Relaxed structures: R-3m PdCoO2(01-15) on P-6m2 MoC(10-10)

2 cells of PdCoO2(01-15) on 5 of MoC(10-10), with [2-1-10] along [0001]; the film is strained by +1.3% and +0.1% in the plane and −1.2% along its normal. The learned potential PET-MAD placed the film on the substrate, for up to three pairs of terminations. DFT then relaxed up to 6 Å on each side of the interface, with the rest of the substrate held and the rest of the film rigid, and the same atoms of each slab alone.

The interface (25 C, 12 Co, 25 Mo, 24 O and 12 Pd atoms), relaxed in r2SCAN+rVV10:
98
Lattice="2.8197 0 0 0 14.5438 0 0 0 36" pbc="T T F"
Mo 2.819 2.904 6.503
Mo 2.819 5.813 6.503
Mo 2.819 8.722 6.503
Mo 2.819 11.63 6.503
Mo 2.819 14.539 6.503
C 1.408 1.449 7.203
C 1.408 4.358 7.203
C 1.408 7.267 7.203
C 1.408 10.175 7.203
C 1.408 13.084 7.203
Mo 2.819 1.454 8.927
Mo 2.819 4.363 8.927
Mo 2.819 7.271 8.927
Mo 2.819 10.18 8.927
Mo 2.819 13.089 8.927
C 1.405 0 9.77
C 1.405 2.909 9.77
C 1.405 5.817 9.77
C 1.405 8.726 9.77
C 1.405 11.635 9.77
Mo 0 0 11.446
Mo 0 2.909 11.446
Mo 0 5.817 11.446
Mo 0 8.726 11.446
Mo 0 11.635 11.446
C 1.41 1.454 12.286
C 1.41 4.363 12.286
C 1.41 7.272 12.286
C 1.41 10.181 12.286
C 1.41 13.09 12.286
Mo 0 4.353 13.929
Mo 0 7.296 13.947
Mo 0 1.466 13.963
Mo 0 10.161 13.986
Mo 0 13.091 13.966
C 1.41 5.824 14.678
C 1.41 0.022 14.813
C 1.41 2.903 14.817
C 1.41 11.617 14.807
C 1.41 8.726 14.886
Mo 0 5.818 16.308
Mo 0 0.028 16.482
Mo 0 2.92 16.526
Mo 0 11.62 16.462
Mo 0 8.706 16.626
C 1.41 4.414 17.05
C 1.41 13.104 17.13
C 1.41 7.177 17.159
C 1.41 10.204 17.31
C 1.41 1.462 17.468
Pd 1.41 5.781 18.629
Pd 0.001 13.133 18.7
O 1.41 1.552 18.893
O 0 8.758 19.041
Co 0 2.812 19.276
Co 1.41 9.993 19.256
O 1.41 3.991 19.639
O 0 11.209 19.581
Pd 0 7.212 20.399
Pd 1.41 14.468 20.466
O 0 2.894 21.341
O 1.41 10.145 21.313
Co 0 11.394 21.425
Co 1.41 4.154 21.461
O 0 5.465 21.545
O 1.41 12.705 21.537
Pd 1.41 8.538 22.444
Pd 0 1.273 22.459
O 1.411 4.353 23.341
O 0.001 11.611 23.32
Co 0 5.611 23.43
Co 1.41 12.869 23.422
O 1.41 6.867 23.542
O 0 14.13 23.538
Pd 1.411 2.676 24.429
Pd 0.001 9.948 24.429
O 0.001 5.783 25.31
O 1.411 13.055 25.31
Co 1.408 7.04 25.429
Co 2.818 14.312 25.429
O 1.409 1.012 25.532
O 2.819 8.284 25.532
Pd 0.001 4.112 26.397
Pd 1.411 11.384 26.397
O 1.409 7.205 27.323
O 2.819 14.477 27.323
Co 1.407 1.19 27.435
Co 2.817 8.462 27.435
O 2.819 2.44 27.49
O 1.409 9.712 27.49
Pd 1.409 5.473 28.366
Pd 2.819 12.745 28.366
O 1.406 1.474 29.283
Co 2.814 2.712 29.294
O 2.816 8.746 29.283
Co 1.405 9.984 29.294
O 1.406 3.884 29.498
O 2.816 11.155 29.498

The strained slab of R-3m PdCoO2(01-15) alone (12 Co, 24 O and 12 Pd atoms), relaxed in r2SCAN+rVV10:
48
Lattice="2.8197 0 0 0 14.5438 0 0 0 24" pbc="T T F"
Pd 1.415 5.799 6.56
Pd 0.005 13.071 6.56
O 1.412 1.505 7.267
O 0.002 8.777 7.267
Co 0.002 2.677 7.455
O 1.412 3.962 7.48
Co 1.412 9.949 7.455
O 0.002 11.233 7.48
Pd 0.003 7.177 8.415
Pd 1.413 14.449 8.415
O 0.003 2.939 9.282
O 1.412 10.211 9.282
Co 1.412 4.194 9.373
Co 0.003 11.466 9.373
O 0.003 5.459 9.486
O 1.412 12.731 9.486
Pd 0.003 1.273 10.383
Pd 1.412 8.545 10.383
O 1.413 4.366 11.26
O 0.003 11.638 11.26
Co 0.003 5.624 11.369
Co 1.413 12.896 11.369
O 1.412 6.881 11.48
O 0.003 14.153 11.48
Pd 1.413 2.694 12.37
Pd 0.004 9.966 12.37
O 0.003 5.801 13.251
O 1.413 13.073 13.251
Co 1.411 7.058 13.37
Co 0.001 14.33 13.37
O 1.411 1.03 13.473
O 0.001 8.302 13.473
Pd 0.003 4.13 14.338
Pd 1.413 11.402 14.338
O 1.412 7.223 15.264
O 0.002 14.495 15.264
Co 1.41 1.208 15.376
O 0.002 2.458 15.431
Co 0 8.48 15.376
O 1.412 9.73 15.431
Pd 1.411 5.491 16.307
Pd 0.002 12.763 16.307
O 1.409 1.492 17.224
Co 2.817 2.731 17.235
O 2.819 8.764 17.224
Co 1.407 10.002 17.235
O 1.409 3.902 17.439
O 2.819 11.174 17.439

The interface (25 C, 12 Co, 25 Mo, 24 O and 12 Pd atoms), relaxed in r2SCAN+rVV10:
98
Lattice="2.8197 0 0 0 14.5438 0 0 0 38.4" pbc="T T F"
Mo 2.819 2.904 7.698
Mo 2.819 5.813 7.698
Mo 2.819 8.722 7.698
Mo 2.819 11.63 7.698
Mo 2.819 14.539 7.698
C 1.408 1.449 8.398
C 1.408 4.358 8.398
C 1.408 7.267 8.398
C 1.408 10.175 8.398
C 1.408 13.084 8.398
Mo 2.819 1.454 10.122
Mo 2.819 4.363 10.122
Mo 2.819 7.271 10.122
Mo 2.819 10.18 10.122
Mo 2.819 13.089 10.122
C 1.405 0 10.965
C 1.405 2.909 10.965
C 1.405 5.817 10.965
C 1.405 8.726 10.965
C 1.405 11.635 10.965
Mo 0 0 12.641
Mo 0 2.909 12.641
Mo 0 5.817 12.641
Mo 0 8.726 12.641
Mo 0 11.635 12.641
C 1.41 1.454 13.481
C 1.41 4.363 13.481
C 1.41 7.272 13.481
C 1.41 10.181 13.481
C 1.41 13.09 13.481
Mo 0 1.466 15.14
Mo 0 13.082 15.136
Mo 0 4.349 15.159
Mo 0 7.272 15.171
Mo 0 10.184 15.159
C 1.41 0 15.945
C 1.41 2.899 15.989
C 1.41 5.798 16.003
C 1.41 8.742 16.013
C 1.41 11.637 15.975
Mo 2.819 14.541 17.59
Mo 2.819 2.905 17.701
Mo 2.819 5.799 17.691
Mo 2.819 8.748 17.711
Mo 2.819 11.613 17.658
C 1.41 7.285 18.241
C 1.41 4.272 18.258
C 1.41 10.256 18.302
C 1.409 13.108 18.448
C 1.41 1.42 18.561
O 2.819 5.967 19.893
O 1.41 13.188 19.866
O 1.41 1.177 19.957
Co 1.41 7.202 20.076
Co 0 14.441 20.06
O 2.819 8.456 20.157
Pd 2.819 4.33 21
Pd 1.41 11.471 20.974
O 2.819 0.145 21.993
O 1.409 7.378 22.012
Co 2.819 8.624 22.041
Co 1.409 1.399 22.059
O 2.819 2.655 22.129
O 1.409 9.873 22.138
Pd 2.819 12.996 23.049
Pd 1.409 5.715 23.058
O 1.409 1.535 23.903
O 2.819 8.803 23.928
Co 2.819 2.795 24.021
Co 1.409 10.057 24.023
O 1.409 4.038 24.136
O 2.819 11.313 24.128
Pd 0 7.124 25.017
Pd 1.41 14.396 25.017
O 2.819 2.956 25.907
O 1.409 10.228 25.907
Co 1.407 4.213 26.013
Co 2.817 11.485 26.013
O 2.818 5.466 26.13
O 1.408 12.738 26.13
Pd 2.819 1.288 26.998
Pd 1.409 8.56 26.998
O 1.408 4.379 27.895
O 2.817 11.651 27.895
Co 2.816 5.638 28.013
Co 1.406 12.909 28.013
O 1.407 6.897 28.112
O 2.817 14.169 28.112
Pd 1.407 2.658 28.965
Pd 2.817 9.929 28.965
O 2.816 5.869 29.907
Co 1.404 7.157 29.944
O 1.406 13.141 29.907
Co 2.814 14.429 29.944
O 1.404 1.058 30.134
O 2.814 8.33 30.134
Pd 0.001 4.051 30.823
Pd 1.411 11.323 30.823

The strained slab of R-3m PdCoO2(01-15) alone (12 Co, 24 O and 12 Pd atoms), relaxed in r2SCAN+rVV10:
48
Lattice="2.8197 0 0 0 14.5438 0 0 0 24" pbc="T T F"
O 0.004 5.869 6.573
O 1.414 13.141 6.573
O 1.414 1.023 6.781
Co 1.414 7.046 6.762
O 0.004 8.295 6.781
Co 0.004 14.318 6.762
Pd 0.004 4.269 7.691
Pd 1.414 11.541 7.691
O 0.004 0.017 8.575
Co 1.414 1.274 8.634
O 1.414 7.289 8.575
Co 0.004 8.546 8.634
O 0.004 2.538 8.747
O 1.414 9.81 8.747
Pd 1.414 5.626 9.659
Pd 0.004 12.898 9.659
O 1.415 1.45 10.536
O 0.005 8.722 10.536
Co 0.005 2.7 10.63
Co 1.414 9.972 10.63
O 1.414 3.963 10.748
O 0.004 11.235 10.749
Pd 0.006 7.052 11.634
Pd 1.416 14.324 11.634
O 0.005 2.885 12.524
O 1.415 10.156 12.524
Co 1.413 4.141 12.63
Co 0.003 11.413 12.63
O 0.004 5.394 12.747
O 1.414 12.666 12.747
Pd 0.005 1.216 13.615
Pd 1.415 8.488 13.615
O 1.413 4.307 14.512
O 0.003 11.579 14.512
Co 0.002 5.566 14.63
Co 1.412 12.838 14.63
O 1.413 6.826 14.729
O 0.003 14.098 14.729
Pd 1.412 2.586 15.581
Pd 0.003 9.858 15.581
O 0.002 5.797 16.524
O 1.412 13.069 16.524
Co 1.41 7.085 16.56
Co 0 14.357 16.56
O 1.41 0.987 16.751
O 0 8.259 16.751
Pd 0.007 3.979 17.44
Pd 1.417 11.251 17.44
